Relaxed surfaces of BaMnO3 (P63/mmc)

Miller indices refer to the conventional cell with roughly a = 5.7 Å, c = 4.8 Å. A slab's termination, or an adsorbate's site, needn't be the most stable one. Unless it was free, the lattice is the bulk crystal's, which may come from another functional.

A (10-10) slab (8 Ba, 8 Mn and 24 O atoms), relaxed in r2SCAN:
40
Lattice="4.8047 0 0 0 5.7134 0 0 0 33.9371" pbc="T T F"
O 3.609 0 8.08
Ba 3.614 2.857 8.131
O 1.205 1.31 8.821
O 1.205 4.403 8.821
Mn 0.019 0 9.504
Mn 2.391 0 9.503
O 3.607 1.275 10.257
O 3.607 4.438 10.257
O 1.205 0 11.002
Ba 1.2 2.857 11.236
Ba 3.599 0 12.819
O 3.599 2.857 13.027
O 1.197 1.586 13.766
O 1.197 4.128 13.766
Mn 2.399 2.857 14.499
Mn 4.8 2.857 14.499
O 3.6 1.585 15.229
O 3.6 4.128 15.229
O 1.197 2.857 15.965
Ba 1.197 0 16.138
Ba 3.599 2.857 17.799
O 3.599 0 17.973
O 1.197 1.271 18.708
O 1.197 4.442 18.708
Mn 2.398 0 19.439
Mn 4.802 0 19.438
O 3.6 1.271 20.171
O 3.6 4.442 20.171
O 1.197 0 20.911
Ba 1.197 2.857 21.119
Ba 3.602 0 22.701
O 3.607 2.857 22.935
O 1.205 1.581 23.68
O 1.205 4.132 23.68
Mn 2.422 2.857 24.433
Mn 4.793 2.857 24.434
O 3.607 1.546 25.116
O 3.607 4.167 25.116
Ba 1.212 0 25.806
O 1.206 2.857 25.857

A (21-30) slab (12 Ba, 12 Mn and 36 O atoms), relaxed in r2SCAN:
60
Lattice="4.8047 0 0 0 15.1144 0 0 0 27.9228" pbc="T T F"
O 1.254 12.278 8.099
O 3.656 13.794 8.358
Ba 1.23 9.796 8.886
O 3.658 11.377 9.197
Mn 0.055 12.838 9.371
Mn 2.453 12.833 9.37
O 1.255 14.294 9.708
O 1.226 7.094 9.805
Ba 3.626 0.678 9.936
O 3.628 8.556 10.096
O 1.255 11.873 10.571
Ba 1.209 4.542 10.663
O 3.658 13.357 10.835
O 3.628 6.09 10.917
Mn 0.009 7.56 11.151
Mn 2.443 7.559 11.151
O 1.107 1.735 11.426
O 1.226 8.985 11.467
O 3.509 3.128 11.686
Ba 3.631 10.801 11.877
O 1.226 6.583 12.274
Ba 1.231 13.916 12.434
O 3.508 0.736 12.605
O 3.628 8.029 12.576
Mn 2.312 2.181 12.835
Mn 4.714 2.186 12.834
O 1.106 3.631 13.127
Ba 3.621 5.445 13.679
O 1.107 11.363 13.716
O 1.106 1.232 13.935
O 3.508 12.812 13.988
O 3.509 2.681 14.207
Ba 1.219 8.599 14.244
O 3.508 10.413 14.795
Mn 2.311 11.858 15.088
Mn 4.714 11.863 15.088
O 1.226 6.015 15.347
O 1.106 13.307 15.318
Ba 3.633 0.128 15.488
O 3.629 7.461 15.649
Ba 1.228 3.242 16.046
O 1.107 10.916 16.236
O 3.628 5.059 16.456
O 3.509 12.309 16.497
Mn 0.041 6.485 16.772
Mn 2.411 6.484 16.772
O 1.226 7.954 17.006
O 1.256 0.686 17.088
Ba 3.612 9.502 17.26
O 3.657 2.171 17.352
O 1.226 5.488 17.827
Ba 1.223 13.366 17.987
O 3.628 6.95 18.118
O 3.657 14.864 18.215
Mn 0.05 1.21 18.553
Mn 2.457 1.206 18.552
O 1.255 2.667 18.726
Ba 3.632 4.248 19.037
O 1.254 0.249 19.565
O 3.656 1.766 19.824
